Relaxed structures from a DFT study of SiH adsorbed on Si-terminated MnP-type RhSi(011) (axes b < a < c)

They can include metastable forms and reference structures, such as a clean host or a free molecule. Learned potentials proposed many of the starting structures, and made any amorphous part.

A slab (HRh48Si49), relaxed in rev-vdW-DF2 with the first 48 atoms held:
98
Lattice="13.2151 0 0 -5.5688 11.9845 0 0 0 22.5" pbc="T T F"
Si 12.645 1.027 6
Si 5.431 1.414 6
Si 7.949 4.023 6
Si 0.735 4.41 6
Si 3.253 7.019 6
Si 9.255 7.406 6
Si -1.443 10.016 6
Si 4.559 10.403 6
Rh 10.353 0.718 6.726
Rh 1.421 2.201 6.726
Rh 5.657 3.714 6.726
Rh 9.94 5.197 6.726
Rh 0.961 6.71 6.726
Rh 5.244 8.194 6.726
Rh -3.735 9.707 6.726
Rh 0.548 11.19 6.726
Rh 3.475 0.243 6.992
Rh 7.711 1.756 6.992
Rh -1.221 3.239 6.992
Rh 3.015 4.752 6.992
Rh 7.298 6.235 6.992
Rh -1.681 7.748 6.992
Rh 2.602 9.231 6.992
Rh 6.838 10.744 6.992
Si 3.701 2.543 7.718
Si 9.702 2.93 7.718
Si -0.995 5.539 7.718
Si 5.006 5.926 7.718
Si 7.524 8.535 7.718
Si 0.31 8.922 7.718
Si 2.828 11.531 7.718
Si -4.386 11.918 7.718
Si 0.161 2.173 8.795
Si 6.162 2.559 8.795
Si 8.68 5.169 8.795
Si 1.466 5.556 8.795
Si 3.984 8.165 8.795
Si -3.23 8.552 8.795
Si -0.712 11.161 8.795
Si 5.289 11.548 8.795
Rh 6.848 0.35 9.521
Rh 11.084 1.863 9.521
Rh 2.152 3.346 9.521
Rh 6.388 4.859 9.521
Rh -2.544 6.343 9.521
Rh 1.692 7.856 9.521
Rh 5.975 9.339 9.521
Rh -3.004 10.852 9.521
Rh 8.444 2.888 9.748
Rh -0.477 4.392 9.736
Rh 3.755 5.919 9.736
Rh -0.947 8.914 9.74
Rh 3.349 10.387 9.736
Rh 7.571 11.909 9.739
Rh 4.241 1.427 9.773
Rh 8.04 7.383 9.777
Si 9.127 0.69 10.501
Si 1.936 1.086 10.489
Si 4.42 3.717 10.505
Si 10.439 4.084 10.495
Si -0.267 6.702 10.483
Si 5.753 7.079 10.512
Si 8.249 9.705 10.49
Si 1.061 10.081 10.485
Si 7.052 3.81 11.473
Si 5.662 0.495 11.67
Si 11.721 0.809 11.651
Si 0.925 3.47 11.661
Si 9.438 6.453 11.686
Si 2.331 6.8 11.667
Si 4.759 9.489 11.666
Si -2.369 9.802 11.664
Rh 3.343 0.202 12.289
Rh -1.398 3.2 12.266
Rh 3.033 4.577 12.282
Rh -1.68 7.579 12.274
Rh 2.46 9.18 12.275
Rh 6.845 10.595 12.293
Rh 7.149 6.093 12.398
Rh 0.726 1.188 12.512
Rh 7.677 1.656 12.513
Rh 0.328 5.645 12.503
Rh 4.56 7.183 12.525
Rh 8.843 8.642 12.504
Rh -0.142 10.174 12.505
Rh 4.128 11.673 12.544
Rh 5.098 2.676 12.613
Rh 9.202 4.154 12.682
Si 0.554 7.957 13.03
Si -4.131 10.957 13.04
Si 10.008 1.952 13.086
Si 2.729 2.358 13.064
Si 5.185 5.003 13.148
Si -1.978 5.366 13.086
Si 6.55 8.355 13.056
Si 1.835 11.333 13.113
Si 7.137 3.571 13.93
H 7.079 3.643 15.43

A slab (HRh48Si49), relaxed in rev-vdW-DF2 with the first 48 atoms held:
98
Lattice="13.2151 0 0 -5.5688 11.9845 0 0 0 22.5" pbc="T T F"
Si 12.645 1.027 6
Si 5.431 1.414 6
Si 7.949 4.023 6
Si 0.735 4.41 6
Si 3.253 7.019 6
Si 9.255 7.406 6
Si -1.443 10.016 6
Si 4.559 10.403 6
Rh 10.353 0.718 6.726
Rh 1.421 2.201 6.726
Rh 5.657 3.714 6.726
Rh 9.94 5.197 6.726
Rh 0.961 6.71 6.726
Rh 5.244 8.194 6.726
Rh -3.735 9.707 6.726
Rh 0.548 11.19 6.726
Rh 3.475 0.243 6.992
Rh 7.711 1.756 6.992
Rh -1.221 3.239 6.992
Rh 3.015 4.752 6.992
Rh 7.298 6.235 6.992
Rh -1.681 7.748 6.992
Rh 2.602 9.231 6.992
Rh 6.838 10.744 6.992
Si 3.701 2.543 7.718
Si 9.702 2.93 7.718
Si -0.995 5.539 7.718
Si 5.006 5.926 7.718
Si 7.524 8.535 7.718
Si 0.31 8.922 7.718
Si 2.828 11.531 7.718
Si -4.386 11.918 7.718
Si 0.161 2.173 8.795
Si 6.162 2.559 8.795
Si 8.68 5.169 8.795
Si 1.466 5.556 8.795
Si 3.984 8.165 8.795
Si -3.23 8.552 8.795
Si -0.712 11.161 8.795
Si 5.289 11.548 8.795
Rh 6.848 0.35 9.521
Rh 11.084 1.863 9.521
Rh 2.152 3.346 9.521
Rh 6.388 4.859 9.521
Rh -2.544 6.343 9.521
Rh 1.692 7.856 9.521
Rh 5.975 9.339 9.521
Rh -3.004 10.852 9.521
Rh 4.224 1.395 9.726
Rh 8.441 2.92 9.736
Rh -0.472 4.388 9.736
Rh 3.742 5.911 9.73
Rh 8.049 7.396 9.743
Rh -0.952 8.917 9.737
Rh 3.349 10.383 9.735
Rh 7.576 11.92 9.741
Si 9.122 0.71 10.477
Si 1.929 1.105 10.473
Si 4.418 3.706 10.467
Si 10.455 4.072 10.486
Si -0.271 6.703 10.474
Si 5.746 7.075 10.482
Si 8.245 9.708 10.479
Si 1.055 10.069 10.48
Si 5.628 0.454 11.632
Si 11.703 0.781 11.665
Si 0.931 3.407 11.671
Si 7.001 3.782 11.665
Si 9.432 6.425 11.656
Si 2.302 6.78 11.657
Si 4.725 9.429 11.661
Si -2.436 9.778 11.694
Rh 3.337 0.13 12.188
Rh 2.999 4.573 12.25
Rh 6.805 10.538 12.242
Rh 7.702 1.576 12.263
Rh -1.374 3.147 12.276
Rh 7.124 6.143 12.258
Rh -1.697 7.561 12.256
Rh 2.427 9.147 12.265
Rh 0.718 1.08 12.496
Rh 4.992 2.618 12.459
Rh 9.233 4.146 12.501
Rh 0.314 5.618 12.479
Rh 4.523 7.141 12.499
Rh 8.813 8.591 12.475
Rh -0.171 10.148 12.494
Rh 4.128 11.617 12.487
Si 9.934 1.933 13.037
Si 5.224 4.922 13.046
Si -1.984 5.327 13.042
Si 0.528 7.93 13.031
Si 1.828 11.324 13.044
Si 6.504 8.318 13.065
Si 2.686 2.402 13.176
Si -4.263 10.821 13.253
Si 2.428 0.455 14.397
H 2.805 0.365 15.839

A slab (HRh48Si49), relaxed in rev-vdW-DF2 with the first 48 atoms held:
98
Lattice="13.2151 0 0 -5.5688 11.9845 0 0 0 22.5" pbc="T T F"
Si 12.645 1.027 6
Si 5.431 1.414 6
Si 7.949 4.023 6
Si 0.735 4.41 6
Si 3.253 7.019 6
Si 9.255 7.406 6
Si -1.443 10.016 6
Si 4.559 10.403 6
Rh 10.353 0.718 6.726
Rh 1.421 2.201 6.726
Rh 5.657 3.714 6.726
Rh 9.94 5.197 6.726
Rh 0.961 6.71 6.726
Rh 5.244 8.194 6.726
Rh -3.735 9.707 6.726
Rh 0.548 11.19 6.726
Rh 3.475 0.243 6.992
Rh 7.711 1.756 6.992
Rh -1.221 3.239 6.992
Rh 3.015 4.752 6.992
Rh 7.298 6.235 6.992
Rh -1.681 7.748 6.992
Rh 2.602 9.231 6.992
Rh 6.838 10.744 6.992
Si 3.701 2.543 7.718
Si 9.702 2.93 7.718
Si -0.995 5.539 7.718
Si 5.006 5.926 7.718
Si 7.524 8.535 7.718
Si 0.31 8.922 7.718
Si 2.828 11.531 7.718
Si -4.386 11.918 7.718
Si 0.161 2.173 8.795
Si 6.162 2.559 8.795
Si 8.68 5.169 8.795
Si 1.466 5.556 8.795
Si 3.984 8.165 8.795
Si -3.23 8.552 8.795
Si -0.712 11.161 8.795
Si 5.289 11.548 8.795
Rh 6.848 0.35 9.521
Rh 11.084 1.863 9.521
Rh 2.152 3.346 9.521
Rh 6.388 4.859 9.521
Rh -2.544 6.343 9.521
Rh 1.692 7.856 9.521
Rh 5.975 9.339 9.521
Rh -3.004 10.852 9.521
Rh 8.442 2.918 9.711
Rh -0.472 4.388 9.734
Rh 3.748 5.914 9.735
Rh 8.044 7.387 9.74
Rh -0.946 8.92 9.738
Rh 3.348 10.376 9.726
Rh 7.572 11.913 9.739
Rh 4.226 1.407 9.754
Si 9.148 0.692 10.46
Si 1.933 1.074 10.505
Si 4.444 3.701 10.492
Si 10.451 4.073 10.475
Si -0.263 6.7 10.483
Si 5.749 7.078 10.489
Si 8.246 9.701 10.482
Si 1.083 10.062 10.494
Si 5.607 0.407 11.605
Si 6.989 3.823 11.625
Si 11.67 0.786 11.678
Si 0.921 3.447 11.669
Si 9.437 6.461 11.667
Si 2.32 6.787 11.672
Si 4.712 9.465 11.68
Si -2.409 9.777 11.657
Rh 7.658 1.632 12.156
Rh 3.056 4.543 12.25
Rh 3.31 0.158 12.306
Rh -1.393 3.15 12.264
Rh 7.134 6.154 12.28
Rh -1.681 7.561 12.264
Rh 2.42 9.157 12.303
Rh 6.818 10.576 12.261
Rh -0.188 10.135 12.441
Rh 0.708 1.164 12.517
Rh 9.225 4.162 12.481
Rh 0.331 5.622 12.496
Rh 4.54 7.147 12.509
Rh 8.822 8.632 12.502
Rh 4.056 11.63 12.506
Rh 5.045 2.569 12.706
Si 9.892 1.939 13.041
Si -1.983 5.329 13.03
Si 6.522 8.341 13.039
Si 2.712 2.329 13.079
Si 5.253 4.931 13.094
Si 0.541 7.936 13.058
Si -4.164 10.932 13.062
Si 1.744 11.325 13.324
Si 6.482 1.351 14.24
H 6.984 1.941 15.538
